Relaxed structures from a DFT study of these cases:
- tricarbonyl(trimethylenemethane)ruthenium adsorbed on a full inhibitor layer of trimethylamine (bound by NMe3 → C3H8N* + ½ H2; 3.2 per nm²) on bare Ru(0001)
- the reaction Ru(tmm)(CO)3 → C7H5O3Ru* + H* (by C-H scission; Ru(tmm)(CO)3 = tricarbonyl(trimethylenemethane)ruthenium) at a full inhibitor layer of trimethylamine (bound by NMe3 → C3H8N* + ½ H2; 3.2 per nm²) on bare Ru(0001)
- the reaction Ru(tmm)(CO)3 → Ru(tmm)(CO)2* + CO* (Ru(tmm)(CO)3 = tricarbonyl(trimethylenemethane)ruthenium) at a full inhibitor layer of trimethylamine (bound by NMe3 → C3H8N* + ½ H2; 3.2 per nm²) on bare Ru(0001)
- tricarbonyl(trimethylenemethane)ruthenium adsorbed on a full inhibitor layer of trimethylamine (bound by NMe3 → C3H8N* + ½ H2; 3.2 per nm²), less one molecule per cell, on bare Ru(0001)
- the reaction Ru(tmm)(CO)3 → C7H5O3Ru* + H* (by C-H scission; Ru(tmm)(CO)3 = tricarbonyl(trimethylenemethane)ruthenium) at a full inhibitor layer of trimethylamine (bound by NMe3 → C3H8N* + ½ H2; 3.2 per nm²), less one molecule per cell, on bare Ru(0001)
- the reaction Ru(tmm)(CO)3 → Ru(tmm)(CO)3* (between the inhibitors; Ru(tmm)(CO)3 = tricarbonyl(trimethylenemethane)ruthenium) at a full inhibitor layer of trimethylamine (bound by NMe3 → C3H8N* + ½ H2; 3.2 per nm²), less one molecule per cell, on bare Ru(0001)
- the reaction Ru(tmm)(CO)3 → Ru(tmm)(CO)2* + CO* (Ru(tmm)(CO)3 = tricarbonyl(trimethylenemethane)ruthenium) at a full inhibitor layer of trimethylamine (bound by NMe3 → C3H8N* + ½ H2; 3.2 per nm²), less one molecule per cell, on bare Ru(0001)

They can include metastable forms and reference structures, such as a clean host or a free molecule. Learned potentials proposed many of the starting structures, and made any amorphous part.

A slab (C22H46N5O3Ru101), relaxed in r2SCAN+rVV10 with the first 50 atoms held:
177
Lattice="13.485 0 0 -6.7425 11.6784 0 0 0 27.5" pbc="T T F"
Ru 0 1.557 6
Ru 2.697 1.557 6
Ru 5.394 1.557 6
Ru 8.091 1.557 6
Ru 10.788 1.557 6
Ru -1.349 3.893 6
Ru 1.348 3.893 6
Ru 4.045 3.893 6
Ru 6.742 3.893 6
Ru 9.439 3.893 6
Ru -2.697 6.229 6
Ru 0 6.229 6
Ru 2.697 6.229 6
Ru 5.394 6.229 6
Ru 8.091 6.229 6
Ru -4.046 8.564 6
Ru -1.349 8.564 6
Ru 1.348 8.564 6
Ru 4.045 8.564 6
Ru 6.742 8.564 6
Ru -5.394 10.9 6
Ru -2.697 10.9 6
Ru 0 10.9 6
Ru 2.697 10.9 6
Ru 5.394 10.9 6
Ru 1.348 0.779 8.126
Ru 4.045 0.779 8.126
Ru 6.742 0.779 8.126
Ru 9.439 0.779 8.126
Ru 12.136 0.779 8.126
Ru 0 3.114 8.126
Ru 2.697 3.114 8.126
Ru 5.394 3.114 8.126
Ru 8.091 3.114 8.126
Ru 10.788 3.114 8.126
Ru -1.349 5.45 8.126
Ru 1.348 5.45 8.126
Ru 4.045 5.45 8.126
Ru 6.742 5.45 8.126
Ru 9.439 5.45 8.126
Ru -2.697 7.786 8.126
Ru 0 7.786 8.126
Ru 2.697 7.786 8.126
Ru 5.394 7.786 8.126
Ru 8.091 7.786 8.126
Ru -4.046 10.121 8.126
Ru -1.349 10.121 8.126
Ru 1.348 10.121 8.126
Ru 4.045 10.121 8.126
Ru 6.742 10.121 8.126
Ru -0.012 1.555 10.237
Ru 5.396 1.555 10.239
Ru 8.097 1.565 10.24
Ru 10.782 1.557 10.24
Ru 4.042 3.883 10.246
Ru 6.747 3.894 10.227
Ru 9.438 3.895 10.245
Ru -2.697 6.236 10.244
Ru 8.093 6.218 10.245
Ru -4.038 8.564 10.242
Ru -1.341 8.563 10.239
Ru 1.342 8.572 10.244
Ru 4.054 8.561 10.249
Ru -5.396 10.885 10.24
Ru 5.394 10.906 10.248
Ru 2.7 1.563 10.254
Ru -1.353 3.887 10.257
Ru 1.351 3.886 10.257
Ru -0.003 6.237 10.262
Ru 2.698 6.226 10.267
Ru 5.393 6.235 10.253
Ru 6.731 8.558 10.264
Ru -2.699 10.889 10.256
Ru 0.001 10.904 10.256
Ru 2.694 10.907 10.258
Ru 4.053 0.733 12.275
Ru 1.328 0.788 12.294
Ru 6.757 0.789 12.318
Ru 8.055 3.087 12.329
Ru 10.829 3.111 12.28
Ru -0.025 3.16 12.292
Ru 5.352 3.168 12.317
Ru -1.323 5.424 12.284
Ru 1.325 5.425 12.285
Ru 4.058 5.432 12.334
Ru 9.452 5.42 12.347
Ru 6.745 5.465 12.274
Ru 2.694 7.799 12.321
Ru 5.387 7.76 12.298
Ru 8.1 7.786 12.307
Ru -4.007 10.149 12.283
Ru -1.386 10.129 12.287
Ru 4.061 10.125 12.274
Ru 6.719 10.101 12.335
Ru 9.453 0.774 12.363
Ru 12.209 0.782 12.356
Ru 2.691 3.09 12.359
Ru -2.774 7.791 12.354
Ru -0.025 7.771 12.36
Ru 1.369 10.058 12.351
C -0.143 0.418 14.145
C 7.751 2.036 14.143
C -3.937 7.436 14.129
C 1.682 8.906 14.136
H 0.956 0.744 14.197
H 6.914 1.246 14.193
C 4.555 3.861 14.18
H 8.437 7.737 14.181
H 2.503 8.081 14.163
H 4.251 4.953 14.276
H 10.139 3.052 14.449
H 4.401 1.245 14.46
N 8.982 1.304 14.535
N 3.331 3.075 14.499
N 9.565 6.001 14.521
N 0.434 8.193 14.521
N 6.611 10.65 14.489
H -1.837 6.018 14.611
H -0.696 9.973 14.599
H 4.515 10.605 14.56
H 7.497 5.831 14.818
H -4.805 10.508 14.825
H 1.425 6.405 14.902
H -3.542 8.066 14.944
H -0.56 1.02 14.971
H 7.419 2.711 14.953
H 5.311 3.77 14.981
H 2.193 4.741 15.019
H 2.054 9.506 14.981
C 3.702 1.796 15.11
C 9.961 2.208 15.132
H 1.171 11.292 15.117
C -2.68 5.718 15.244
C -0.496 9.088 15.217
C 5.371 10.272 15.167
H 2.813 1.192 15.281
H 10.896 1.679 15.311
H 5.331 9.19 15.291
C -5.742 10.283 15.346
C 2.405 3.752 15.416
C 8.423 5.649 15.373
C 0.737 7.073 15.417
H -1.432 8.564 15.404
C 8.67 0.272 15.53
H 1.47 3.19 15.46
H -2.594 4.658 15.471
H 8.471 4.592 15.634
H 7.704 9.215 15.557
H -0.168 6.526 15.674
H 5.642 6.655 15.753
H 2.823 11.38 15.774
H 3.882 7.136 15.882
H 4.216 1.978 16.067
H 9.576 2.611 16.083
H -2.653 6.298 16.18
H -0.058 9.417 16.173
H 5.313 10.764 16.152
H 8.436 6.259 16.29
H 1.205 7.457 16.337
H -5.784 10.84 16.294
H 8.29 0.745 16.448
H 2.845 3.832 16.418
C 4.748 6.696 16.365
C 4.545 5.718 17.386
H 6.65 5.215 17.524
H 2.512 6.36 17.783
C 5.722 5.293 18.077
O 3.367 9.912 18.114
C 3.408 5.943 18.225
O 7.881 8.591 18.164
C 6.815 8.186 18.267
C 4.032 8.994 18.28
Ru 5.081 7.409 18.472
H 5.618 4.637 18.932
H 3.26 5.303 19.086
C 5.122 7.358 20.385
O 5.121 7.292 21.526

A slab (C22H46N5O3Ru101), relaxed in r2SCAN+rVV10 with the first 50 atoms held:
177
Lattice="13.485 0 0 -6.7425 11.6784 0 0 0 27.5" pbc="T T F"
Ru 0 1.557 6
Ru 2.697 1.557 6
Ru 5.394 1.557 6
Ru 8.091 1.557 6
Ru 10.788 1.557 6
Ru -1.349 3.893 6
Ru 1.348 3.893 6
Ru 4.045 3.893 6
Ru 6.742 3.893 6
Ru 9.439 3.893 6
Ru -2.697 6.229 6
Ru 0 6.229 6
Ru 2.697 6.229 6
Ru 5.394 6.229 6
Ru 8.091 6.229 6
Ru -4.046 8.564 6
Ru -1.349 8.564 6
Ru 1.348 8.564 6
Ru 4.045 8.564 6
Ru 6.742 8.564 6
Ru -5.394 10.9 6
Ru -2.697 10.9 6
Ru 0 10.9 6
Ru 2.697 10.9 6
Ru 5.394 10.9 6
Ru 1.348 0.779 8.126
Ru 4.045 0.779 8.126
Ru 6.742 0.779 8.126
Ru 9.439 0.779 8.126
Ru 12.136 0.779 8.126
Ru 0 3.114 8.126
Ru 2.697 3.114 8.126
Ru 5.394 3.114 8.126
Ru 8.091 3.114 8.126
Ru 10.788 3.114 8.126
Ru -1.349 5.45 8.126
Ru 1.348 5.45 8.126
Ru 4.045 5.45 8.126
Ru 6.742 5.45 8.126
Ru 9.439 5.45 8.126
Ru -2.697 7.786 8.126
Ru 0 7.786 8.126
Ru 2.697 7.786 8.126
Ru 5.394 7.786 8.126
Ru 8.091 7.786 8.126
Ru -4.046 10.121 8.126
Ru -1.349 10.121 8.126
Ru 1.348 10.121 8.126
Ru 4.045 10.121 8.126
Ru 6.742 10.121 8.126
Ru -0.012 1.555 10.237
Ru 5.396 1.555 10.239
Ru 8.097 1.565 10.24
Ru 10.782 1.557 10.24
Ru 4.041 3.883 10.246
Ru 6.747 3.893 10.227
Ru 9.438 3.895 10.245
Ru -2.697 6.236 10.244
Ru 8.093 6.219 10.245
Ru -4.038 8.564 10.243
Ru -1.341 8.563 10.239
Ru 1.342 8.572 10.244
Ru 4.054 8.562 10.249
Ru -5.396 10.886 10.24
Ru 5.394 10.906 10.248
Ru 2.7 1.563 10.254
Ru -1.354 3.888 10.257
Ru 1.351 3.886 10.257
Ru -0.003 6.237 10.262
Ru 2.698 6.226 10.266
Ru 5.393 6.235 10.253
Ru 6.731 8.558 10.265
Ru -2.699 10.889 10.256
Ru 0.001 10.904 10.256
Ru 2.694 10.907 10.258
Ru 4.054 0.733 12.275
Ru 1.328 0.788 12.294
Ru 6.756 0.79 12.318
Ru 8.055 3.087 12.33
Ru 10.828 3.111 12.28
Ru -0.026 3.16 12.292
Ru 5.351 3.168 12.318
Ru -1.323 5.424 12.284
Ru 1.324 5.425 12.284
Ru 4.058 5.432 12.334
Ru 9.452 5.42 12.347
Ru 6.745 5.465 12.274
Ru 2.693 7.799 12.32
Ru 5.387 7.76 12.298
Ru 8.099 7.787 12.307
Ru -4.007 10.149 12.283
Ru -1.386 10.13 12.287
Ru 4.061 10.125 12.274
Ru 6.719 10.102 12.336
Ru 9.453 0.773 12.363
Ru 12.209 0.782 12.356
Ru 2.691 3.089 12.358
Ru -2.774 7.79 12.355
Ru -0.026 7.771 12.36
Ru 1.369 10.058 12.351
C -0.141 0.42 14.145
C 7.751 2.034 14.142
C -3.934 7.435 14.131
C 1.682 8.906 14.136
H 0.956 0.749 14.198
H 6.913 1.244 14.194
C 4.55 3.872 14.177
H 8.441 7.738 14.184
H 2.501 8.08 14.161
H 4.241 4.964 14.271
H 4.41 1.259 14.468
N 8.981 1.3 14.535
H 10.142 3.046 14.452
N 3.33 3.082 14.498
N 9.566 5.999 14.518
N 0.432 8.193 14.52
N 6.613 10.653 14.489
H -1.835 6.011 14.609
H -0.699 9.973 14.595
H 4.518 10.605 14.566
H 7.498 5.839 14.819
H -4.801 10.508 14.82
H 1.426 6.407 14.906
H -3.537 8.063 14.947
H -0.561 1.021 14.971
H 7.419 2.709 14.953
H 5.305 3.789 14.98
H 2.173 4.739 15.002
H 2.054 9.503 14.981
C 3.706 1.806 15.114
C 9.961 2.202 15.135
H 1.168 11.289 15.114
C -2.679 5.711 15.24
C -0.498 9.089 15.215
C 5.376 10.275 15.171
H 2.82 1.197 15.285
H 10.894 1.671 15.315
H 5.337 9.193 15.298
C -5.737 10.286 15.345
C 2.399 3.758 15.41
C 8.425 5.644 15.37
C 0.734 7.075 15.418
H -1.433 8.564 15.403
C 8.667 0.269 15.53
H 1.471 3.185 15.465
H -2.596 4.651 15.466
H 8.465 4.583 15.615
H 7.706 9.22 15.56
H -0.17 6.526 15.673
H 5.615 6.66 15.726
H 2.819 11.376 15.776
H 3.872 7.188 15.893
H 4.215 1.995 16.073
H 9.575 2.605 16.085
H -2.651 6.289 16.178
H -0.06 9.421 16.17
H 5.32 10.769 16.154
H 8.444 6.241 16.294
H 1.198 7.46 16.339
H -5.776 10.848 16.29
H 8.284 0.741 16.447
H 2.841 3.856 16.411
C 4.734 6.721 16.357
C 4.523 5.736 17.37
H 6.615 5.173 17.462
H 2.516 6.43 17.812
C 5.701 5.272 18.035
O 7.948 8.519 18.135
C 3.408 5.984 18.233
C 6.874 8.136 18.244
O 3.469 9.952 18.168
C 4.112 9.014 18.311
Ru 5.123 7.4 18.466
H 5.594 4.608 18.883
H 3.257 5.335 19.087
C 5.194 7.323 20.377
O 5.211 7.241 21.518

A slab (C22H46N5O3Ru101), relaxed in r2SCAN+rVV10 with the first 50 atoms held:
177
Lattice="13.485 0 0 -6.7425 11.6784 0 0 0 27.5" pbc="T T F"
Ru 0 1.557 6
Ru 2.697 1.557 6
Ru 5.394 1.557 6
Ru 8.091 1.557 6
Ru 10.788 1.557 6
Ru -1.349 3.893 6
Ru 1.348 3.893 6
Ru 4.045 3.893 6
Ru 6.742 3.893 6
Ru 9.439 3.893 6
Ru -2.697 6.229 6
Ru 0 6.229 6
Ru 2.697 6.229 6
Ru 5.394 6.229 6
Ru 8.091 6.229 6
Ru -4.046 8.564 6
Ru -1.349 8.564 6
Ru 1.348 8.564 6
Ru 4.045 8.564 6
Ru 6.742 8.564 6
Ru -5.394 10.9 6
Ru -2.697 10.9 6
Ru 0 10.9 6
Ru 2.697 10.9 6
Ru 5.394 10.9 6
Ru 1.348 0.779 8.126
Ru 4.045 0.779 8.126
Ru 6.742 0.779 8.126
Ru 9.439 0.779 8.126
Ru 12.136 0.779 8.126
Ru 0 3.114 8.126
Ru 2.697 3.114 8.126
Ru 5.394 3.114 8.126
Ru 8.091 3.114 8.126
Ru 10.788 3.114 8.126
Ru -1.349 5.45 8.126
Ru 1.348 5.45 8.126
Ru 4.045 5.45 8.126
Ru 6.742 5.45 8.126
Ru 9.439 5.45 8.126
Ru -2.697 7.786 8.126
Ru 0 7.786 8.126
Ru 2.697 7.786 8.126
Ru 5.394 7.786 8.126
Ru 8.091 7.786 8.126
Ru -4.046 10.121 8.126
Ru -1.349 10.121 8.126
Ru 1.348 10.121 8.126
Ru 4.045 10.121 8.126
Ru 6.742 10.121 8.126
Ru 2.695 1.561 10.219
Ru 8.086 1.556 10.246
Ru 1.348 3.871 10.229
Ru 4.05 3.899 10.237
Ru 6.743 3.905 10.233
Ru -2.691 6.232 10.249
Ru 5.413 6.23 10.244
Ru -4.041 8.56 10.24
Ru -1.338 8.568 10.22
Ru 1.334 8.567 10.245
Ru 4.048 8.552 10.248
Ru -5.392 10.915 10.246
Ru -0.001 10.91 10.226
Ru 2.699 10.893 10.237
Ru 5.397 10.888 10.239
Ru 10.787 1.547 10.254
Ru 0.012 1.572 10.268
Ru 5.386 1.553 10.275
Ru -1.337 3.89 10.275
Ru 9.428 3.893 10.257
Ru -0.013 6.229 10.256
Ru 2.67 6.222 10.263
Ru 8.086 6.21 10.252
Ru 6.736 8.551 10.261
Ru -2.7 10.9 10.256
Ru 4.046 0.733 12.336
Ru 9.399 0.731 12.338
Ru 12.148 0.739 12.292
Ru 6.732 0.75 12.284
Ru 2.715 3.1 12.329
Ru 5.414 3.128 12.296
Ru 8.162 3.09 12.306
Ru 10.752 3.106 12.288
Ru 9.465 5.447 12.343
Ru -1.35 5.451 12.298
Ru 4.048 5.499 12.28
Ru -2.758 7.816 12.305
Ru 2.668 7.813 12.291
Ru 5.394 7.777 12.283
Ru 8.111 7.779 12.298
Ru -4.018 10.118 12.269
Ru -1.366 10.112 12.262
Ru 1.365 10.082 12.311
Ru 4.057 10.098 12.258
Ru 6.739 10.077 12.319
Ru 1.316 5.368 12.399
Ru 6.712 5.398 12.393
Ru -0.031 7.807 12.354
Ru 1.262 0.735 12.469
Ru -0.086 3.127 12.527
C 2.564 1.653 13.845
C 2.54 4.99 13.932
C 0.002 0.204 14.144
C 9.194 2.673 14.144
H 5.405 3.722 14.1
C -3.817 7.495 14.104
H 12.39 0.542 14.154
H 8.529 7.672 14.159
H 2.458 8.292 14.222
C 1.637 9.08 14.154
H 6.911 1.413 14.273
H 10.293 2.889 14.263
C 6.27 4.536 14.33
H -1.552 6.208 14.31
O 3.475 0.974 14.412
C -0.444 3.132 14.445
O 3.47 5.691 14.373
N 9.03 1.247 14.502
N 9.827 6.094 14.539
N 0.393 8.373 14.548
H -0.795 10.131 14.463
N 6.716 10.446 14.482
H 7.084 3.866 14.596
H 5.55 7.037 14.639
H 4.626 10.325 14.646
Ru 1.621 3.364 14.711
H -4.68 10.378 14.748
H 8.757 3.306 14.928
H -3.479 8.186 14.897
H 0.378 0.789 14.983
C 7.666 0.994 14.973
C -2.308 5.882 15.049
H 1.96 9.767 14.958
H 1.401 6.641 15.116
C -0.574 9.296 15.147
H 0.772 11.607 15.114
C 5.514 10.079 15.239
H 10.961 1.036 15.307
O -1.275 2.969 15.294
H -2.163 4.842 15.322
H 7.901 5.885 15.304
C -5.593 10.102 15.287
H -1.497 8.765 15.371
H 5.516 9.012 15.436
N 5.897 5.205 15.531
H 7.885 9.036 15.498
C 9.933 0.842 15.588
C 5.614 6.602 15.642
C 0.718 7.356 15.553
C 8.921 5.811 15.652
H 3.048 11.461 15.803
H 7.493 1.519 15.926
H -2.159 6.514 15.939
H -0.175 6.834 15.881
H 9.11 4.813 16.045
H 3.907 2.538 16.103
H -0.165 9.72 16.077
C 3.271 3.409 16.197
H 3.747 4.377 16.191
H 4.666 6.793 16.162
H 6.415 7.123 16.196
H 5.482 10.635 16.188
H -5.618 10.657 16.234
H 1.187 7.838 16.424
H 1.995 1.137 16.482
H 9.707 1.426 16.491
C 1.364 2.015 16.53
H 9.1 6.536 16.462
C 1.14 4.41 16.643
H 6.224 3.485 16.665
H 1.609 5.38 16.736
H 0.324 1.883 16.803
C 1.981 3.268 16.774
C 6.189 4.567 16.791
H 0.094 4.335 16.917
H 7.145 4.903 17.222
H 5.407 4.788 17.526

A slab (C22H46N5O3Ru101), relaxed in r2SCAN+rVV10 with the first 50 atoms held:
177
Lattice="13.485 0 0 -6.7425 11.6784 0 0 0 27.5" pbc="T T F"
Ru 0 1.557 6
Ru 2.697 1.557 6
Ru 5.394 1.557 6
Ru 8.091 1.557 6
Ru 10.788 1.557 6
Ru -1.349 3.893 6
Ru 1.348 3.893 6
Ru 4.045 3.893 6
Ru 6.742 3.893 6
Ru 9.439 3.893 6
Ru -2.697 6.229 6
Ru 0 6.229 6
Ru 2.697 6.229 6
Ru 5.394 6.229 6
Ru 8.091 6.229 6
Ru -4.046 8.564 6
Ru -1.349 8.564 6
Ru 1.348 8.564 6
Ru 4.045 8.564 6
Ru 6.742 8.564 6
Ru -5.394 10.9 6
Ru -2.697 10.9 6
Ru 0 10.9 6
Ru 2.697 10.9 6
Ru 5.394 10.9 6
Ru 1.348 0.779 8.126
Ru 4.045 0.779 8.126
Ru 6.742 0.779 8.126
Ru 9.439 0.779 8.126
Ru 12.136 0.779 8.126
Ru 0 3.114 8.126
Ru 2.697 3.114 8.126
Ru 5.394 3.114 8.126
Ru 8.091 3.114 8.126
Ru 10.788 3.114 8.126
Ru -1.349 5.45 8.126
Ru 1.348 5.45 8.126
Ru 4.045 5.45 8.126
Ru 6.742 5.45 8.126
Ru 9.439 5.45 8.126
Ru -2.697 7.786 8.126
Ru 0 7.786 8.126
Ru 2.697 7.786 8.126
Ru 5.394 7.786 8.126
Ru 8.091 7.786 8.126
Ru -4.046 10.121 8.126
Ru -1.349 10.121 8.126
Ru 1.348 10.121 8.126
Ru 4.045 10.121 8.126
Ru 6.742 10.121 8.126
Ru 2.692 1.542 10.228
Ru 5.397 1.557 10.232
Ru 8.092 1.555 10.246
Ru 1.343 3.877 10.236
Ru 4.055 3.89 10.222
Ru 6.744 3.908 10.23
Ru -0.016 6.228 10.232
Ru 4.048 8.549 10.245
Ru -4.035 8.562 10.23
Ru -1.34 8.565 10.216
Ru 1.335 8.567 10.241
Ru 0.004 10.914 10.227
Ru 2.695 10.894 10.245
Ru 5.406 10.901 10.24
Ru 10.791 1.547 10.258
Ru 0.016 1.555 10.261
Ru -1.337 3.887 10.274
Ru 9.429 3.897 10.259
Ru -2.693 6.23 10.251
Ru 2.669 6.22 10.27
Ru 5.407 6.229 10.25
Ru 8.085 6.211 10.251
Ru 6.737 8.554 10.258
Ru -5.39 10.909 10.255
Ru -2.708 10.913 10.262
Ru 9.401 0.736 12.339
Ru 4.029 0.758 12.349
Ru 6.722 0.751 12.283
Ru 12.18 0.754 12.304
Ru 2.69 3.065 12.286
Ru 5.397 3.114 12.295
Ru 8.158 3.09 12.302
Ru 10.754 3.108 12.288
Ru -1.334 5.446 12.293
Ru 4.039 5.469 12.284
Ru -2.755 7.817 12.301
Ru -0.021 7.791 12.347
Ru 2.674 7.81 12.293
Ru 5.399 7.766 12.279
Ru 8.113 7.785 12.295
Ru -4.008 10.133 12.307
Ru -1.355 10.118 12.259
Ru 1.36 10.077 12.319
Ru 4.061 10.102 12.251
Ru 6.709 10.072 12.32
Ru 1.325 5.374 12.369
Ru 6.707 5.399 12.393
Ru 9.459 5.456 12.35
Ru -0.078 3.111 12.493
Ru 1.338 0.741 12.734
C 2.912 0.088 13.905
C 2.546 4.714 13.857
C 9.187 2.689 14.139
H 5.444 3.677 14.075
C -3.826 7.537 14.101
H 8.524 7.74 14.146
C 1.652 9.028 14.142
C 13.362 0.123 14.23
H 12.305 0.572 14.177
H 2.488 8.245 14.2
H 6.898 1.439 14.252
H 10.291 2.894 14.254
C 6.274 4.533 14.325
H -1.603 6.178 14.328
O 3.446 5.421 14.364
H 4.314 10.508 14.386
N 9.014 1.27 14.522
C -0.404 3.108 14.484
N 9.78 6.135 14.549
N 0.418 8.299 14.526
H -0.774 10.053 14.492
N 6.428 10.35 14.463
Ru 1.603 3.086 14.615
H 7.101 3.885 14.604
H 5.45 6.997 14.63
H 8.768 3.34 14.92
H -3.488 8.231 14.892
C 7.639 1.016 14.965
H 1.444 6.548 15.021
H 4.951 8.968 15.043
H 1.972 9.702 14.96
H -5.068 9.964 15.04
C 5.102 10.044 15.008
O -3.563 11.439 15.034
H 0.224 0.615 15.14
C -2.367 5.887 15.073
H 0.738 11.629 15.101
C -0.549 9.204 15.156
O -1.278 3.03 15.3
H 7.836 6.021 15.297
H 10.923 1.075 15.393
H -2.252 4.845 15.351
H -1.47 8.67 15.374
C 7.412 9.802 15.403
N 5.865 5.181 15.518
C 0.753 7.239 15.49
H 7.224 8.737 15.518
C 5.458 6.547 15.63
C 9.883 0.911 15.652
H 4.081 3.674 15.748
C 8.849 5.892 15.653
H 3.859 1.832 15.806
H -0.137 6.696 15.793
H 7.444 1.539 15.915
C 3.431 2.823 15.885
H 2.971 11.549 15.925
H 8.978 4.881 16.04
H -2.2 6.523 15.958
H 5.007 10.467 16.018
H 4.459 6.656 16.068
H -0.133 9.61 16.091
H 6.168 7.102 16.265
H 1.75 0.909 16.436
H 1.219 7.685 16.38
H 7.304 10.298 16.378
H 9.641 1.549 16.514
C 1.322 1.903 16.51
C 1.594 4.271 16.508
H 2.219 5.154 16.457
H 9.058 6.602 16.468
C 2.222 2.998 16.613
H 6.366 3.503 16.656
C 6.133 4.559 16.793
H 0.321 2.004 16.914
H 0.595 4.394 16.913
H 6.972 5.044 17.315
H 5.257 4.621 17.449

A slab (C22H46N5O3Ru101), relaxed in r2SCAN+rVV10 with the first 50 atoms held:
177
Lattice="13.485 0 0 -6.7425 11.6784 0 0 0 27.5" pbc="T T F"
Ru 0 1.557 6
Ru 2.697 1.557 6
Ru 5.394 1.557 6
Ru 8.091 1.557 6
Ru 10.788 1.557 6
Ru -1.349 3.893 6
Ru 1.348 3.893 6
Ru 4.045 3.893 6
Ru 6.742 3.893 6
Ru 9.439 3.893 6
Ru -2.697 6.229 6
Ru 0 6.229 6
Ru 2.697 6.229 6
Ru 5.394 6.229 6
Ru 8.091 6.229 6
Ru -4.046 8.564 6
Ru -1.349 8.564 6
Ru 1.348 8.564 6
Ru 4.045 8.564 6
Ru 6.742 8.564 6
Ru -5.394 10.9 6
Ru -2.697 10.9 6
Ru 0 10.9 6
Ru 2.697 10.9 6
Ru 5.394 10.9 6
Ru 1.348 0.779 8.126
Ru 4.045 0.779 8.126
Ru 6.742 0.779 8.126
Ru 9.439 0.779 8.126
Ru 12.136 0.779 8.126
Ru 0 3.114 8.126
Ru 2.697 3.114 8.126
Ru 5.394 3.114 8.126
Ru 8.091 3.114 8.126
Ru 10.788 3.114 8.126
Ru -1.349 5.45 8.126
Ru 1.348 5.45 8.126
Ru 4.045 5.45 8.126
Ru 6.742 5.45 8.126
Ru 9.439 5.45 8.126
Ru -2.697 7.786 8.126
Ru 0 7.786 8.126
Ru 2.697 7.786 8.126
Ru 5.394 7.786 8.126
Ru 8.091 7.786 8.126
Ru -4.046 10.121 8.126
Ru -1.349 10.121 8.126
Ru 1.348 10.121 8.126
Ru 4.045 10.121 8.126
Ru 6.742 10.121 8.126
Ru 10.797 1.549 10.237
Ru 1.347 3.887 10.244
Ru 4.054 3.888 10.216
Ru 6.742 3.909 10.237
Ru -0.012 6.227 10.243
Ru 5.414 6.233 10.247
Ru -4.038 8.569 10.244
Ru -1.332 8.568 10.229
Ru 1.339 8.566 10.24
Ru 4.053 8.551 10.247
Ru -5.386 10.9 10.237
Ru -2.703 10.899 10.233
Ru -0.004 10.916 10.222
Ru 2.7 10.894 10.242
Ru -0.006 1.558 10.278
Ru 2.705 1.558 10.253
Ru 5.391 1.56 10.252
Ru 8.09 1.558 10.252
Ru -1.338 3.889 10.269
Ru 9.429 3.897 10.256
Ru -2.692 6.23 10.251
Ru 2.672 6.225 10.267
Ru 8.089 6.211 10.254
Ru 6.739 8.55 10.254
Ru 5.4 10.911 10.251
Ru 9.417 0.731 12.336
Ru 6.754 0.757 12.279
Ru 2.722 3.094 12.29
Ru 5.402 3.124 12.296
Ru 8.169 3.095 12.307
Ru 10.763 3.099 12.285
Ru -1.337 5.45 12.291
Ru 4.051 5.486 12.285
Ru -2.753 7.816 12.299
Ru 2.678 7.817 12.293
Ru 5.406 7.778 12.279
Ru 8.121 7.79 12.297
Ru -4.025 10.136 12.269
Ru -1.355 10.11 12.26
Ru 1.363 10.08 12.316
Ru 4.064 10.11 12.259
Ru 6.722 10.068 12.316
Ru 12.21 0.716 12.361
Ru 1.356 0.829 12.355
Ru 1.331 5.381 12.387
Ru 6.716 5.397 12.396
Ru 9.469 5.452 12.351
Ru -0.012 7.793 12.35
Ru 4.066 0.733 12.491
Ru -0.079 3.111 12.491
C 2.567 4.833 13.894
C 9.215 2.683 14.132
H 5.438 3.705 14.095
C -3.819 7.534 14.104
C 1.68 9.023 14.136
C 13.282 0.175 14.151
H 10.32 2.891 14.245
H 8.53 7.723 14.158
H 2.515 8.24 14.2
C 4.138 0.248 14.263
H 0.866 0.529 14.273
H 6.928 1.444 14.295
C 6.288 4.533 14.332
H -1.567 6.22 14.319
O 3.467 5.538 14.39
N 9.043 1.261 14.5
C -0.414 3.147 14.459
N 9.815 6.134 14.549
N 0.446 8.302 14.537
H -0.702 10.065 14.486
H 4.453 10.375 14.5
N 6.554 10.413 14.47
Ru 1.608 3.195 14.602
H 7.11 3.874 14.601
H 5.479 6.999 14.626
H 8.798 3.327 14.919
H -3.477 8.232 14.889
H 2.006 9.706 14.942
H -4.872 10.307 14.895
H 12.794 0.744 14.95
C 7.682 1.016 14.987
C -2.324 5.92 15.068
H 1.46 6.553 15.054
C 5.299 10.014 15.105
H 0.775 11.63 15.123
H 10.98 1.003 15.246
H 5.246 8.934 15.191
C -0.507 9.221 15.16
O -1.271 3.068 15.295
H 7.881 5.961 15.307
H -2.188 4.885 15.358
H -1.442 8.708 15.37
C 7.661 10.044 15.363
O -2.549 11.587 15.386
N 5.903 5.196 15.53
C 0.78 7.258 15.514
H 7.631 8.971 15.546
C 9.958 0.867 15.576
C 5.554 6.577 15.634
C 8.899 5.863 15.658
H -0.112 6.729 15.836
H 3.038 11.503 15.84
H 7.526 1.536 15.945
H 3.928 2.097 15.887
H 3.965 3.944 15.904
H -2.168 6.569 15.944
C 3.393 3.031 15.966
H 9.062 4.857 16.044
H 4.594 6.727 16.144
H -0.094 9.623 16.097
H 5.221 10.475 16.101
H 6.326 7.136 16.192
H 1.88 0.938 16.287
H -5.919 10.577 16.317
C 1.353 1.88 16.387
H 1.257 7.717 16.392
H 9.783 1.497 16.46
C 1.412 4.274 16.536
H 9.091 6.578 16.473
C 2.132 3.049 16.619
H 1.978 5.196 16.579
H 0.327 1.848 16.736
H 6.341 3.501 16.666
C 6.181 4.57 16.8
H 0.384 4.309 16.879
H 7.067 5.004 17.29
H 5.335 4.694 17.486
